Relaxed surfaces of FeNaS2 (I-42d)

Miller indices refer to the conventional cell with roughly a = 6.1 Å, c = 9.9 Å. A slab's termination, or an adsorbate's site, needn't be the most stable one. Unless it was free, the lattice is the bulk crystal's, which may come from another functional.

A (101) slab (6 Fe, 6 Na and 12 S atoms), relaxed in r2SCAN with the first 8 atoms held:
24
Lattice="6.1432 0 0 -3.0716 5.7377 0 0 0 29.3571" pbc="T T F"
Na 0 0.805 12.599
S 1.085 4.697 13.247
Na 3.072 2.851 13.896
S 1.536 0.765 14.925
Fe 0 4.898 15.193
S -1.085 3.052 15.842
Fe 0 1.207 16.49
S 1.536 5.34 16.758
S 3.856 2.296 7.868
Na -0.727 4.632 8.125
Na -0.479 1.001 9.331
S 1.469 4.132 9.723
Fe 2.978 2.474 9.848
S 1.917 0.561 10.554
Fe -0.051 4.478 11.325
S 4.577 2.82 11.466
Na 3.526 3.821 17.991
S 1.036 1.03 18.594
Fe 5.753 0.652 20.33
S 4.182 2.228 20.283
S 1.634 4.432 20.343
Fe 1.986 2.232 20.366
Na -0.825 4.388 21.604
S 0.985 1.13 22.035

A (101) slab (6 Fe, 6 Na and 12 S atoms), relaxed in r2SCAN with the first 10 atoms held:
24
Lattice="6.1432 0 0 -3.0716 5.7377 0 0 0 29.7377" pbc="T T F"
Na 0 0.805 11.95
S 1.085 4.697 12.599
Na 3.072 2.851 13.247
S 1.536 0.765 14.277
Fe 0 4.898 14.545
S -1.085 3.052 15.193
Fe 0 1.207 15.842
S 1.536 5.34 16.11
Na 3.072 3.254 17.139
S 1.085 1.408 17.788
S 4.371 2.658 7.712
Na 0.064 0.626 8.153
S 1.649 4.22 9.116
Fe 3.165 2.618 9.415
S 2.07 0.784 10.082
Fe 0.084 4.628 10.593
S -1.461 2.986 10.942
Na -0.134 5.107 18.175
S -1.569 3.219 19.571
Fe -0.082 1.502 19.744
S 1.755 5.419 20.216
Fe 2.543 3.374 20.427
S 1.324 1.857 21.462
Na -0.646 5.009 21.531

A (110) slab (6 Fe, 6 Na and 12 S atoms), relaxed in r2SCAN with the first 8 atoms held:
24
Lattice="6.5081 0 0 -0.7094 6.4693 0 0 0 26.317" pbc="T T F"
S 3.589 2.189 11.754
Fe 3.254 0 12.073
Na -0.355 3.235 12.073
S 0.405 5.898 12.391
S 3.66 5.898 13.926
Fe 0 0 14.244
Na 2.899 3.235 14.244
S 0.335 2.189 14.563
S 5.717 5.717 7.244
Na 1.886 5.131 7.586
S 3.714 2.746 8.032
Fe 5.17 4.311 8.745
Na 5.628 1.021 9.132
S 0.531 3.29 9.573
Fe 2.734 3.26 9.955
S 3.456 5.382 10.212
S 0.202 5.382 16.105
Fe 5.988 3.26 16.362
S 3.785 3.29 16.744
Na 2.374 1.021 17.186
Fe 1.916 4.311 17.572
S 0.46 2.745 18.285
Na 5.14 5.13 18.731
S 2.462 5.716 19.073

A (001) slab (6 Fe, 6 Na and 12 S atoms), relaxed in r2SCAN with the first 10 atoms held:
24
Lattice="6.1432 0 0 0 6.1432 0 0 0 29.3588" pbc="T T F"
S 1.986 1.536 12.256
S 4.157 4.607 12.256
Fe 3.072 0 13.468
Na 0 3.072 13.468
S 4.607 1.085 14.679
S 1.536 5.058 14.679
Fe 0 0 15.891
Na 3.072 3.072 15.891
S 1.085 1.536 17.103
S 5.058 4.607 17.103
Na 3.729 1.318 8.122
S 1.177 0.326 8.307
S 2.211 3.54 9.341
Fe 1.113 1.71 9.955
Na 5.977 4.917 10.15
S 5.109 1.835 10.44
Fe 3.327 2.93 11.127
Fe 5.887 2.93 18.231
S 4.105 1.835 18.918
Na 3.237 4.916 19.208
Fe 1.958 1.71 19.404
S 0.86 3.539 20.018
S 1.895 0.325 21.051
Na 5.485 1.317 21.237
